Relaxed structures: Pm-3m YAg(110) on Pnnm Zr2Se(100)

3 cells of YAg(110) on 1 of Zr2Se(100), with [001] along [001]; the film is strained by +3.3% and +0.2% in the plane and −1.3% along its normal. The learned potential PET-MAD placed the film on the substrate, for up to three pairs of terminations. DFT then relaxed up to 6 Å on each side of the interface, with the rest of the substrate held and the rest of the film rigid, and the same atoms of each slab alone.

The interface (15 Ag, 12 Se, 15 Y and 24 Zr atoms), relaxed in r2SCAN+rVV10:
66
Lattice="3.618 0 0 0 15.8186 0 0 0 38.4" pbc="T T F"
Se 1.808 9.112 7.125
Se 1.808 5.479 7.926
Zr 3.617 10.943 7.997
Zr 3.617 7.495 8.482
Zr 3.613 14.637 8.913
Zr 1.808 1.27 9.27
Se 1.807 12.534 9.272
Zr 3.617 4 9.357
Zr 1.808 9.63 9.947
Zr 1.806 6.149 10.703
Se 1.808 3.28 11.268
Zr 3.614 11.91 11.315
Zr 1.809 14.559 11.35
Zr 0.001 1.218 11.795
Zr 3.614 8.29 12.182
Se 1.806 10.316 12.627
Zr 0 4.69 12.832
Se 0 14.555 13.407
Se 1.809 6.645 13.508
Zr 1.809 12.599 14.083
Se 0 2.388 14.224
Zr 1.809 0.393 14.69
Zr 1.808 9.165 15.217
Zr 1.809 4.054 15.487
Zr 0 6.732 15.521
Se 0 11.188 15.706
Zr 0 14.089 16.209
Zr 0.001 1.851 16.901
Se 0 4.7 17.414
Zr 1.809 11.91 17.634
Zr 1.809 6.685 18.032
Zr 0 9.26 18.093
Zr 1.81 15.567 18.391
Zr 1.809 3.508 19.015
Se 0.001 13.525 18.997
Se 0.001 1.465 19.598
Ag 0.003 4.894 21.113
Y 1.812 7.453 21.059
Ag 0.003 9.974 21.115
Y 1.811 12.462 21.064
Ag 0.003 14.964 21.533
Y 1.81 1.793 21.739
Ag 0.003 7.208 23.64
Ag 0.003 12.411 23.648
Y 1.812 4.683 23.671
Y 1.812 9.852 23.71
Y 1.812 14.987 23.892
Ag 0.002 1.97 24.033
Y 1.812 1.913 26.309
Ag 0.003 4.55 26.309
Y 1.812 7.186 26.309
Ag 0.003 9.823 26.309
Y 1.812 12.459 26.309
Ag 0.003 15.096 26.309
Y 1.812 4.545 28.811
Y 1.812 9.818 28.811
Y 1.812 15.091 28.811
Ag 0.002 1.907 28.883
Ag 0.002 7.18 28.883
Ag 0.002 12.453 28.883
Ag 0.002 4.546 31.178
Ag 0.002 9.819 31.178
Ag 0.002 15.092 31.178
Y 1.814 1.911 31.308
Y 1.814 7.184 31.308
Y 1.814 12.457 31.308

The strained slab of Pm-3m YAg(110) alone (15 Ag and 15 Y atoms), relaxed in r2SCAN+rVV10:
30
Lattice="3.618 0 0 0 15.8186 0 0 0 23.04" pbc="T T F"
Y 1.813 1.914 6.469
Y 1.813 7.189 6.469
Y 1.813 12.461 6.469
Ag 0.003 4.551 6.647
Ag 0.003 9.825 6.647
Ag 0.003 15.097 6.648
Ag 0.003 1.915 8.933
Ag 0.004 7.186 8.933
Ag 0.004 12.459 8.932
Y 1.812 4.551 9.011
Y 1.812 9.824 9.011
Y 1.812 15.097 9.011
Y 1.812 1.917 11.519
Ag 0.003 4.553 11.519
Y 1.812 7.19 11.519
Ag 0.003 9.826 11.519
Y 1.812 12.463 11.519
Ag 0.003 15.099 11.519
Y 1.813 4.549 14.021
Y 1.813 9.822 14.021
Y 1.813 15.095 14.021
Ag 0.003 1.911 14.094
Ag 0.003 7.184 14.094
Ag 0.003 12.457 14.094
Ag 0.002 4.55 16.388
Ag 0.002 9.822 16.388
Ag 0.002 15.095 16.388
Y 1.815 1.915 16.519
Y 1.815 7.187 16.519
Y 1.815 12.46 16.519
